Relaxed structures from a DFT study of these cases:
- rutile TiO2 with 2 Er for Ti and 1 O vacancy in 16 formula units; lowest arrangement found, stress-free
- anatase TiO2 with 2 Er for Ti and 1 O vacancy in 16 formula units; lowest arrangement found, stress-free
- α-PbO2-type TiO2 with 2 Er for Ti and 1 O vacancy in 16 formula units; lowest arrangement found, stress-free
- brookite TiO2 with 2 Er for Ti and 1 O vacancy in 16 formula units; lowest arrangement found, stress-free

They can include metastable forms, forms that only their symmetry keeps from distorting, and reference structures, such as a clean host or a free molecule. Many lattices were held, and may come from another functional. Learned potentials proposed many of the starting structures, and made any amorphous part.

A crystal, started in the brookite structure (2 Er, 31 O and 14 Ti atoms), loosely relaxed in LDA with the lattice free:
47
Lattice="0.0149 5.5098 5.195 0.0589 5.4435 -5.1246 -9.3274 -0.0614 0.0389" pbc="T T T"
Ti -1.061 4.964 -4.509
O -9.117 6.156 -4.246
O -4.613 6.281 -3.542
Ti -5.814 4.943 -3.195
O -1.955 4.737 -2.876
O -2.442 7.675 -2.809
O -6.829 3.167 -2.434
O -7.128 5.92 -2.215
Ti -1.119 8.728 -1.906
Ti -1.111 3.357 -1.836
Er -3.319 5.916 -1.742
O -9.231 1.84 -1.612
O -4.903 4.531 -1.633
O -9.226 7.313 -1.487
O -4.493 1.894 -0.946
O -0.116 4.66 -0.918
Ti -5.894 3.132 -0.791
O -4.481 7.472 -0.726
Ti -8.203 5.946 -0.649
O -2.213 3.495 -0.258
Ti -5.943 8.544 -0.332
O -2.468 0.666 -0.178
O -2.14 8.946 -0.218
O -7.058 1.891 -0.053
O -2.439 6.253 0.184
O -6.938 4.62 0.26
O -7.119 7.359 0.315
O -6.752 10.211 0.266
Ti -3.513 2.221 0.72
Ti -3.283 7.907 0.667
Ti -1.23 4.97 0.795
O -4.8 3.5 0.936
O -9.198 6.185 1.013
O -4.725 9.051 1.073
O -0.019 8.987 1.61
O -0.217 3.632 1.672
Ti -5.962 4.863 1.802
Er -7.915 2.244 1.854
Ti -8.183 7.593 2.009
O -4.572 5.987 2.053
O -2.47 7.712 2.448
O -2.132 4.938 2.5
O -7.239 5.924 2.77
O -6.411 3.481 3.008
Ti -3.205 6.296 3.273
O -0.061 4.625 4.205
Ti -8.062 5.878 4.463
